Relaxed structures from a DFT study of a neutral Sb atom on Si's site in clean Si(001)-2×1, with its top layer of Ge

They can include metastable forms and reference structures, such as a clean host or a free molecule. Learned potentials proposed many of the starting structures, and made any amorphous part.

A slab (Ge16H32SbSi207, net moment 1 μB), relaxed in r2SCAN+rVV10 with the first 64 atoms held:
256
Lattice="15.3748 0 0 0 15.3748 0 0 0 32.5" pbc="T T F"
H 1.133 1.922 6
H 2.711 1.922 6
H 4.977 1.922 6
H 6.554 1.922 6
H 8.82 1.922 6
H 10.398 1.922 6
H 12.664 1.922 6
H 14.242 1.922 6
H 1.133 5.766 6
H 2.711 5.766 6
H 4.977 5.766 6
H 6.554 5.766 6
H 8.82 5.766 6
H 10.398 5.766 6
H 12.664 5.766 6
H 14.242 5.766 6
H 1.133 9.609 6
H 2.711 9.609 6
H 4.977 9.609 6
H 6.554 9.609 6
H 8.82 9.609 6
H 10.398 9.609 6
H 12.664 9.609 6
H 14.242 9.609 6
H 1.133 13.453 6
H 2.711 13.453 6
H 4.977 13.453 6
H 6.554 13.453 6
H 8.82 13.453 6
H 10.398 13.453 6
H 12.664 13.453 6
H 14.242 13.453 6
Si 0 1.922 6.968
Si 3.844 1.922 6.968
Si 7.687 1.922 6.968
Si 11.531 1.922 6.968
Si 0 5.766 6.968
Si 3.844 5.766 6.968
Si 7.687 5.766 6.968
Si 11.531 5.766 6.968
Si 0 9.609 6.968
Si 3.844 9.609 6.968
Si 7.687 9.609 6.968
Si 11.531 9.609 6.968
Si 0 13.453 6.968
Si 3.844 13.453 6.968
Si 7.687 13.453 6.968
Si 11.531 13.453 6.968
Si 0 0 8.327
Si 3.844 0 8.327
Si 7.687 0 8.327
Si 11.531 0 8.327
Si 0 3.844 8.327
Si 3.844 3.844 8.327
Si 7.687 3.844 8.327
Si 11.531 3.844 8.327
Si 0 7.687 8.327
Si 3.844 7.687 8.327
Si 7.687 7.687 8.327
Si 11.531 7.687 8.327
Si 0 11.531 8.327
Si 3.844 11.531 8.327
Si 7.687 11.531 8.327
Si 11.531 11.531 8.327
Si 1.922 0 9.682
Si 5.766 0 9.687
Si 9.609 0 9.682
Si 13.453 0 9.684
Si 1.922 3.843 9.682
Si 5.765 3.843 9.687
Si 9.609 3.843 9.682
Si 13.453 3.843 9.687
Si 1.922 7.687 9.682
Si 5.766 7.687 9.687
Si 9.609 7.687 9.682
Si 13.453 7.687 9.687
Si 1.922 11.532 9.682
Si 5.765 11.532 9.687
Si 9.609 11.532 9.682
Si 13.453 11.532 9.687
Si 1.922 1.921 11.038
Si 5.766 1.921 11.048
Si 9.609 1.921 11.038
Si 13.453 1.92 11.046
Si 1.921 5.765 11.038
Si 5.766 5.765 11.048
Si 9.61 5.765 11.038
Si 13.453 5.766 11.047
Si 1.921 9.61 11.038
Si 5.766 9.609 11.047
Si 9.61 9.61 11.038
Si 13.453 9.609 11.047
Si 1.922 13.453 11.039
Si 5.766 13.454 11.048
Si 9.609 13.454 11.038
Si 13.453 13.455 11.046
Si 0.004 1.919 12.4
Si 3.838 1.92 12.402
Si 7.693 1.92 12.402
Si 11.527 1.919 12.4
Si 0.005 5.765 12.402
Si 3.838 5.765 12.401
Si 7.694 5.764 12.401
Si 11.526 5.765 12.402
Si 0.005 9.61 12.402
Si 3.838 9.611 12.401
Si 7.693 9.61 12.401
Si 11.526 9.61 12.402
Si 0.004 13.456 12.4
Si 3.838 13.455 12.402
Si 7.693 13.454 12.402
Si 11.527 13.457 12.4
Si 0.007 0 13.764
Si 3.832 0 13.764
Si 7.694 0 13.764
Si 11.52 0 13.764
Si 0.007 3.84 13.757
Si 3.836 3.843 13.76
Si 7.7 3.842 13.76
Si 11.529 3.84 13.757
Si 0.004 7.687 13.761
Si 3.829 7.688 13.759
Si 7.696 7.687 13.758
Si 11.521 7.688 13.761
Si 0.007 11.534 13.757
Si 3.837 11.533 13.76
Si 7.7 11.532 13.76
Si 11.529 11.535 13.757
Si 1.919 0 15.144
Si 5.763 0 15.105
Si 9.605 0 15.144
Si 13.45 0 15.105
Si 1.92 3.834 15.132
Si 5.769 3.838 15.1
Si 9.618 3.834 15.132
Si 13.456 3.842 15.103
Si 1.917 7.688 15.139
Si 5.762 7.687 15.095
Si 9.607 7.687 15.138
Si 13.45 7.687 15.105
Si 1.92 11.541 15.132
Si 5.769 11.536 15.101
Si 9.618 11.541 15.132
Si 13.456 11.533 15.103
Si 5.765 5.766 16.445
Si 5.765 9.609 16.446
Si 1.921 1.921 16.512
Si 5.766 1.921 16.46
Si 9.61 1.921 16.512
Si 13.454 1.921 16.457
Si 1.906 5.756 16.494
Si 9.625 5.755 16.493
Si 13.452 5.764 16.454
Si 1.906 9.619 16.494
Si 9.625 9.619 16.493
Si 13.452 9.61 16.455
Si 1.922 13.454 16.513
Si 5.766 13.454 16.459
Si 9.61 13.454 16.513
Si 13.454 13.454 16.456
Si 3.873 1.917 17.846
Si 7.659 1.92 17.846
Si 11.56 1.92 17.844
Si 15.347 1.923 17.844
Si 3.86 5.732 17.815
Si 7.67 5.729 17.814
Si 11.561 5.765 17.846
Si 15.343 5.76 17.845
Si 3.86 9.643 17.816
Si 7.671 9.646 17.814
Si 11.561 9.611 17.846
Si 15.343 9.614 17.845
Si 3.873 13.458 17.846
Si 7.659 13.455 17.846
Si 11.561 13.455 17.843
Si 15.347 13.452 17.844
Si 3.753 7.687 19.103
Si 7.81 7.687 19.091
Si 3.904 0 19.215
Si 7.661 0 19.21
Si 11.591 0 19.206
Si 15.35 0 19.2
Si 3.863 3.836 19.211
Si 7.634 3.837 19.218
Si 11.561 3.842 19.202
Si 15.312 3.842 19.209
Si 11.604 7.687 19.208
Si 15.328 7.687 19.196
Si 3.863 11.539 19.212
Si 7.634 11.538 19.218
Si 11.562 11.533 19.202
Si 15.313 11.533 19.209
Si 1.938 0 20.48
Si 9.63 -0.001 20.479
Si 1.899 3.838 20.483
Si 9.6 3.838 20.481
Si 1.892 7.687 20.499
Si 9.662 7.687 20.505
Si 1.899 11.537 20.483
Si 9.6 11.537 20.48
Si 13.478 0 20.645
Si 5.79 0 20.661
Si 5.74 3.802 20.655
Si 13.429 3.843 20.654
Sb 5.793 7.687 20.69
Si 13.475 7.688 20.657
Si 13.429 11.532 20.655
Si 5.741 11.572 20.655
Si 1.921 1.918 21.82
Si 9.612 1.919 21.819
Si 1.92 5.756 21.823
Si 9.603 5.752 21.827
Si 1.92 9.619 21.821
Si 9.604 9.624 21.824
Si 1.921 13.456 21.823
Si 9.613 13.455 21.821
Si 13.454 1.917 22.038
Si 13.453 5.765 22.045
Si 13.453 9.611 22.045
Si 13.454 13.458 22.039
Si 5.766 1.904 22.068
Si 5.767 13.471 22.068
Si 5.754 5.591 22.199
Si 5.754 9.783 22.2
Si 3.756 1.793 23.323
Si 11.461 1.788 23.305
Si 0.073 2.042 23.307
Si 7.777 2.047 23.32
Si 0.075 5.637 23.315
Si 11.453 5.89 23.311
Si 11.452 9.49 23.31
Si 0.076 9.735 23.314
Si 0.072 13.329 23.309
Si 7.776 13.324 23.321
Si 3.757 13.586 23.324
Si 11.462 13.59 23.308
Si 7.803 5.608 23.37
Si 3.72 5.874 23.364
Si 3.72 9.505 23.363
Si 7.804 9.765 23.369
Ge 10.62 3.834 24.129
Ge 0.918 7.685 24.143
Ge 10.62 11.546 24.133
Ge 0.931 15.373 24.128
Ge 8.635 15.373 24.125
Ge 2.869 3.819 24.162
Ge 8.609 7.686 24.161
Ge 2.869 11.561 24.162
Ge 3.302 0.003 24.931
Ge 11.008 0.003 24.92
Ge 0.493 3.832 24.923
Ge 10.993 7.69 24.911
Ge 0.493 11.538 24.924
Ge 8.26 3.809 24.96
Ge 3.293 7.69 24.957
Ge 8.259 11.561 24.962

A slab (Ge16H32SbSi207, net moment 1 μB), relaxed in r2SCAN+rVV10 with the first 64 atoms held:
256
Lattice="15.3748 0 0 0 15.3748 0 0 0 32.5" pbc="T T F"
H 1.133 1.922 6
H 2.711 1.922 6
H 4.977 1.922 6
H 6.554 1.922 6
H 8.82 1.922 6
H 10.398 1.922 6
H 12.664 1.922 6
H 14.242 1.922 6
H 1.133 5.766 6
H 2.711 5.766 6
H 4.977 5.766 6
H 6.554 5.766 6
H 8.82 5.766 6
H 10.398 5.766 6
H 12.664 5.766 6
H 14.242 5.766 6
H 1.133 9.609 6
H 2.711 9.609 6
H 4.977 9.609 6
H 6.554 9.609 6
H 8.82 9.609 6
H 10.398 9.609 6
H 12.664 9.609 6
H 14.242 9.609 6
H 1.133 13.453 6
H 2.711 13.453 6
H 4.977 13.453 6
H 6.554 13.453 6
H 8.82 13.453 6
H 10.398 13.453 6
H 12.664 13.453 6
H 14.242 13.453 6
Si 0 1.922 6.968
Si 3.844 1.922 6.968
Si 7.687 1.922 6.968
Si 11.531 1.922 6.968
Si 0 5.766 6.968
Si 3.844 5.766 6.968
Si 7.687 5.766 6.968
Si 11.531 5.766 6.968
Si 0 9.609 6.968
Si 3.844 9.609 6.968
Si 7.687 9.609 6.968
Si 11.531 9.609 6.968
Si 0 13.453 6.968
Si 3.844 13.453 6.968
Si 7.687 13.453 6.968
Si 11.531 13.453 6.968
Si 0 0 8.327
Si 3.844 0 8.327
Si 7.687 0 8.327
Si 11.531 0 8.327
Si 0 3.844 8.327
Si 3.844 3.844 8.327
Si 7.687 3.844 8.327
Si 11.531 3.844 8.327
Si 0 7.687 8.327
Si 3.844 7.687 8.327
Si 7.687 7.687 8.327
Si 11.531 7.687 8.327
Si 0 11.531 8.327
Si 3.844 11.531 8.327
Si 7.687 11.531 8.327
Si 11.531 11.531 8.327
Si 5.766 -0.001 9.688
Si 9.609 -0.001 9.682
Si 1.921 3.843 9.682
Si 5.765 3.842 9.687
Si 9.609 3.842 9.682
Si 13.453 3.843 9.687
Si 1.922 7.688 9.682
Si 5.766 7.689 9.687
Si 9.609 7.689 9.682
Si 13.454 7.688 9.687
Si 1.921 11.534 9.68
Si 5.766 11.533 9.688
Si 9.609 11.533 9.682
Si 13.454 11.534 9.686
Si 1.921 15.372 9.68
Si 13.454 15.372 9.686
Si 1.917 1.918 11.034
Si 5.765 1.921 11.048
Si 9.61 1.92 11.038
Si 13.458 1.918 11.044
Si 1.919 5.766 11.037
Si 5.763 5.766 11.046
Si 9.612 5.766 11.036
Si 13.456 5.766 11.048
Si 1.917 9.613 11.034
Si 5.764 9.611 11.048
Si 9.61 9.611 11.038
Si 13.458 9.613 11.044
Si 1.922 13.453 11.041
Si 9.609 13.453 11.041
Si 5.765 13.453 11.051
Si 13.454 13.453 11.051
Si 0.006 1.919 12.405
Si 3.831 1.911 12.395
Si 7.693 1.917 12.403
Si 11.531 1.912 12.395
Si 0.006 5.765 12.406
Si 3.835 5.766 12.401
Si 7.693 5.765 12.396
Si 11.527 5.766 12.4
Si 0.006 9.612 12.405
Si 3.831 9.62 12.395
Si 7.693 9.614 12.403
Si 11.531 9.62 12.395
Si 0.006 13.453 12.406
Si 3.837 13.453 12.406
Si 7.693 13.453 12.406
Si 11.525 13.453 12.406
Si 3.819 3.833 13.747
Si 11.542 3.834 13.747
Si 3.814 7.698 13.747
Si 11.537 7.698 13.747
Si 3.829 -0.001 13.767
Si 7.694 -0.001 13.768
Si 11.522 -0.001 13.767
Si 0.012 3.842 13.764
Si 7.7 3.845 13.756
Si 0.007 7.689 13.763
Si 7.694 7.686 13.756
Si 0.012 11.532 13.767
Si 3.834 11.533 13.767
Si 7.699 11.532 13.768
Si 11.527 11.533 13.767
Si 0.007 15.373 13.767
Si 1.922 3.839 15.148
Si 5.754 3.81 15.076
Si 9.628 3.81 15.116
Si 13.46 3.839 15.109
Si 1.915 7.691 15.148
Si 5.748 7.722 15.076
Si 9.621 7.722 15.115
Si 13.454 7.692 15.108
Si 1.924 11.533 15.149
Si 5.768 11.535 15.107
Si 9.614 11.535 15.146
Si 13.458 11.534 15.109
Si 1.917 15.372 15.148
Si 5.761 15.371 15.107
Si 9.607 15.371 15.146
Si 13.451 15.372 15.108
Si 5.605 5.765 16.35
Si 9.768 5.766 16.407
Si 1.918 1.919 16.517
Si 5.755 1.915 16.467
Si 9.618 1.914 16.521
Si 13.457 1.918 16.461
Si 1.903 5.765 16.513
Si 13.473 5.766 16.455
Si 1.918 9.612 16.517
Si 5.755 9.617 16.467
Si 9.618 9.617 16.522
Si 13.456 9.612 16.461
Si 1.921 13.453 16.52
Si 5.764 13.453 16.466
Si 9.611 13.453 16.521
Si 13.454 13.453 16.464
Si 7.658 1.878 17.841
Si 7.658 9.656 17.842
Si 3.865 1.913 17.854
Si 11.567 1.912 17.852
Si 15.346 1.92 17.853
Si 3.83 5.767 17.87
Sb 7.657 5.766 17.864
Si 11.606 5.767 17.869
Si 15.346 5.763 17.859
Si 3.865 9.616 17.855
Si 11.567 9.616 17.853
Si 15.346 9.612 17.853
Si 3.871 13.454 17.853
Si 7.659 13.452 17.851
Si 11.562 13.454 17.852
Si 15.346 13.451 17.853
Si 3.867 3.833 19.213
Si 11.566 3.832 19.209
Si 15.314 3.839 19.217
Si 3.901 7.699 19.219
Si 11.598 7.7 19.218
Si 15.347 7.69 19.211
Si 3.869 11.536 19.216
Si 11.559 11.535 19.214
Si 15.312 11.531 19.217
Si 7.627 11.551 19.23
Si 3.903 15.371 19.221
Si 7.66 15.355 19.223
Si 11.592 15.371 19.22
Si 15.347 15.373 19.212
Si 7.63 3.677 19.344
Si 7.665 7.856 19.34
Si 1.937 -0.001 20.486
Si 9.629 0 20.49
Si 1.902 3.841 20.489
Si 9.63 3.829 20.527
Si 1.936 7.689 20.489
Si 9.663 7.705 20.532
Si 1.901 11.532 20.487
Si 9.597 11.535 20.492
Si 13.478 -0.001 20.664
Si 5.705 3.826 20.709
Si 13.432 3.84 20.667
Si 5.755 7.705 20.708
Si 13.481 7.689 20.668
Si 5.735 11.535 20.671
Si 13.428 11.531 20.664
Si 5.785 15.371 20.67
Si 1.924 1.918 21.826
Si 1.922 5.766 21.823
Si 9.606 5.766 21.841
Si 1.922 9.612 21.826
Si 1.918 13.453 21.826
Si 9.609 13.456 21.829
Si 9.626 1.904 21.853
Si 9.62 9.633 21.857
Si 5.757 1.9 22.088
Si 13.452 1.918 22.059
Si 5.768 5.765 22.077
Si 13.451 5.764 22.054
Si 5.753 9.63 22.088
Si 13.452 9.612 22.059
Si 5.762 13.453 22.067
Si 13.449 13.452 22.054
Si 3.752 1.782 23.339
Si 11.465 1.783 23.343
Si 0.079 2.048 23.316
Si 7.772 2.044 23.33
Si 0.078 5.637 23.314
Si 7.771 5.638 23.333
Si 3.757 5.892 23.324
Si 11.453 5.885 23.322
Si 3.75 9.489 23.337
Si 11.465 9.486 23.344
Si 0.078 9.737 23.318
Si 7.766 9.742 23.335
Si 0.072 13.324 23.316
Si 7.768 13.325 23.322
Si 3.756 13.581 23.325
Si 11.45 13.578 23.318
Ge 2.904 3.841 24.137
Ge 10.61 3.835 24.147
Ge 0.928 7.686 24.133
Ge 8.619 7.691 24.142
Ge 2.892 11.538 24.144
Ge 10.603 11.533 24.144
Ge 0.925 15.371 24.134
Ge 8.625 15.368 24.143
Ge 0.528 3.843 24.924
Ge 8.234 3.839 24.933
Ge 3.301 7.685 24.935
Ge 10.993 7.679 24.929
Ge 0.517 11.532 24.927
Ge 8.226 11.538 24.937
Ge 3.294 15.366 24.942
Ge 11 15.36 24.941

A slab (Ge16H32SbSi207, net moment 1 μB), relaxed in r2SCAN+rVV10 with the first 64 atoms held:
256
Lattice="15.3748 0 0 0 15.3748 0 0 0 32.5" pbc="T T F"
H 1.133 1.922 6
H 2.711 1.922 6
H 4.977 1.922 6
H 6.554 1.922 6
H 8.82 1.922 6
H 10.398 1.922 6
H 12.664 1.922 6
H 14.242 1.922 6
H 1.133 5.766 6
H 2.711 5.766 6
H 4.977 5.766 6
H 6.554 5.766 6
H 8.82 5.766 6
H 10.398 5.766 6
H 12.664 5.766 6
H 14.242 5.766 6
H 1.133 9.609 6
H 2.711 9.609 6
H 4.977 9.609 6
H 6.554 9.609 6
H 8.82 9.609 6
H 10.398 9.609 6
H 12.664 9.609 6
H 14.242 9.609 6
H 1.133 13.453 6
H 2.711 13.453 6
H 4.977 13.453 6
H 6.554 13.453 6
H 8.82 13.453 6
H 10.398 13.453 6
H 12.664 13.453 6
H 14.242 13.453 6
Si 0 1.922 6.968
Si 3.844 1.922 6.968
Si 7.687 1.922 6.968
Si 11.531 1.922 6.968
Si 0 5.766 6.968
Si 3.844 5.766 6.968
Si 7.687 5.766 6.968
Si 11.531 5.766 6.968
Si 0 9.609 6.968
Si 3.844 9.609 6.968
Si 7.687 9.609 6.968
Si 11.531 9.609 6.968
Si 0 13.453 6.968
Si 3.844 13.453 6.968
Si 7.687 13.453 6.968
Si 11.531 13.453 6.968
Si 0 0 8.327
Si 3.844 0 8.327
Si 7.687 0 8.327
Si 11.531 0 8.327
Si 0 3.844 8.327
Si 3.844 3.844 8.327
Si 7.687 3.844 8.327
Si 11.531 3.844 8.327
Si 0 7.687 8.327
Si 3.844 7.687 8.327
Si 7.687 7.687 8.327
Si 11.531 7.687 8.327
Si 0 11.531 8.327
Si 3.844 11.531 8.327
Si 7.687 11.531 8.327
Si 11.531 11.531 8.327
Si 1.922 0 9.684
Si 5.765 0 9.688
Si 9.61 0 9.683
Si 13.453 0 9.689
Si 1.922 3.842 9.685
Si 5.76 3.827 9.68
Si 9.614 3.827 9.675
Si 13.453 3.842 9.691
Si 1.922 7.687 9.686
Si 5.768 7.687 9.685
Si 9.607 7.687 9.68
Si 13.453 7.687 9.692
Si 1.922 11.533 9.685
Si 5.76 11.548 9.68
Si 9.614 11.548 9.675
Si 13.453 11.533 9.691
Si 1.92 1.92 11.044
Si 9.613 1.916 11.048
Si 1.917 5.764 11.042
Si 5.732 5.752 11.028
Si 9.643 5.752 11.018
Si 1.917 9.61 11.042
Si 5.732 9.623 11.028
Si 9.643 9.623 11.018
Si 1.92 13.455 11.044
Si 9.613 13.459 11.048
Si 5.762 1.916 11.058
Si 13.455 1.92 11.054
Si 13.457 5.765 11.053
Si 13.457 9.61 11.053
Si 5.762 13.459 11.058
Si 13.455 13.454 11.054
Si 7.693 5.607 12.306
Si 7.693 9.768 12.306
Si 0.006 1.92 12.412
Si 3.834 1.918 12.411
Si 7.693 1.901 12.409
Si 11.529 1.918 12.411
Si 0.006 5.763 12.415
Si 3.828 5.755 12.417
Si 11.534 5.755 12.418
Si 0.006 9.611 12.415
Si 3.828 9.62 12.417
Si 11.534 9.62 12.418
Si 0.006 13.454 12.412
Si 3.833 13.458 12.411
Si 7.693 13.474 12.409
Si 11.529 13.458 12.411
Si 0.007 0 13.775
Si 3.829 0 13.777
Si 7.694 0 13.785
Si 11.522 0 13.777
Si 0.012 3.841 13.774
Si 3.828 3.835 13.777
Si 7.7 3.798 13.794
Si 11.533 3.835 13.777
Si 0.007 7.687 13.772
Si 3.785 7.688 13.763
Sb 7.695 7.687 13.788
Si 11.565 7.688 13.765
Si 0.012 11.534 13.774
Si 3.828 11.54 13.777
Si 11.533 11.54 13.777
Si 7.7 11.576 13.794
Si 5.758 0 15.12
Si 13.452 0 15.119
Si 5.757 3.836 15.118
Si 13.461 3.84 15.121
Si 13.471 7.687 15.13
Si 5.757 11.539 15.118
Si 13.461 11.535 15.122
Si 1.916 0 15.158
Si 9.61 0 15.159
Si 1.92 3.84 15.161
Si 9.625 3.836 15.159
Si 1.897 7.687 15.169
Si 5.596 7.687 15.242
Si 1.92 11.534 15.161
Si 9.625 11.539 15.159
Si 9.773 7.687 15.282
Si 1.92 1.919 16.53
Si 5.763 1.918 16.479
Si 9.612 1.918 16.534
Si 13.455 1.919 16.474
Si 5.75 5.729 16.511
Si 1.918 5.76 16.532
Si 13.458 5.76 16.475
Si 1.918 9.615 16.532
Si 5.75 9.646 16.512
Si 13.458 9.615 16.476
Si 1.92 13.456 16.531
Si 5.763 13.457 16.478
Si 9.612 13.457 16.535
Si 13.455 13.456 16.474
Si 9.627 5.729 16.569
Si 9.627 9.646 16.568
Si 3.869 1.92 17.865
Si 7.659 1.922 17.862
Si 11.565 1.919 17.865
Si 15.346 1.922 17.864
Si 3.853 5.755 17.887
Si 7.659 5.765 17.877
Si 11.582 5.755 17.887
Si 15.346 5.761 17.869
Si 3.853 9.62 17.887
Si 7.659 9.609 17.877
Si 11.582 9.62 17.887
Si 15.346 9.613 17.869
Si 3.869 13.456 17.865
Si 7.659 13.452 17.862
Si 11.565 13.456 17.865
Si 15.346 13.453 17.865
Si 3.904 0 19.229
Si 7.66 0 19.221
Si 11.594 0 19.229
Si 15.347 0 19.223
Si 3.864 3.832 19.237
Si 7.628 3.838 19.232
Si 11.567 3.832 19.236
Si 15.314 3.84 19.231
Si 3.902 7.687 19.235
Si 7.66 7.687 19.232
Si 11.596 7.687 19.235
Si 15.347 7.687 19.222
Si 3.864 11.543 19.237
Si 7.627 11.537 19.232
Si 11.567 11.543 19.236
Si 15.314 11.535 19.231
Si 1.938 0 20.496
Si 9.627 0.001 20.493
Si 1.899 3.839 20.505
Si 9.595 3.842 20.498
Si 1.935 7.687 20.499
Si 9.629 7.686 20.499
Si 1.899 11.536 20.505
Si 9.594 11.533 20.498
Si 5.79 0 20.672
Si 13.48 0 20.675
Si 5.741 3.842 20.676
Si 13.435 3.839 20.684
Si 5.788 7.687 20.678
Si 13.482 7.687 20.679
Si 5.741 11.533 20.677
Si 13.435 11.536 20.684
Si 1.919 1.917 21.838
Si 9.611 1.92 21.832
Si 1.921 5.765 21.836
Si 9.612 5.764 21.836
Si 1.921 9.61 21.834
Si 9.611 9.61 21.832
Si 1.92 13.458 21.84
Si 9.609 13.456 21.834
Si 5.767 1.92 22.066
Si 13.456 1.917 22.072
Si 5.766 5.764 22.067
Si 13.455 5.765 22.069
Si 5.766 9.611 22.067
Si 13.455 9.61 22.069
Si 5.767 13.455 22.066
Si 13.457 13.457 22.072
Si 3.765 1.794 23.326
Si 11.45 1.795 23.326
Si 0.081 2.044 23.334
Si 7.769 2.047 23.325
Si 0.081 5.636 23.33
Si 7.769 5.635 23.326
Si 3.764 5.895 23.326
Si 11.452 5.894 23.328
Si 3.763 9.483 23.325
Si 11.451 9.484 23.325
Si 0.082 9.735 23.329
Si 7.769 9.735 23.324
Si 0.081 13.327 23.336
Si 7.768 13.325 23.326
Si 3.766 13.584 23.327
Si 11.451 13.584 23.326
Ge 2.912 3.845 24.137
Ge 10.602 3.845 24.144
Ge 0.935 7.685 24.142
Ge 8.622 7.685 24.138
Ge 2.913 11.534 24.139
Ge 10.598 11.534 24.137
Ge 8.622 15.373 24.139
Ge 0.939 15.373 24.151
Ge 3.316 0.003 24.937
Ge 10.995 0.002 24.934
Ge 0.539 3.841 24.935
Ge 8.226 3.841 24.93
Ge 3.311 7.69 24.933
Ge 10.995 7.69 24.932
Ge 0.54 11.528 24.935
Ge 8.225 11.529 24.93
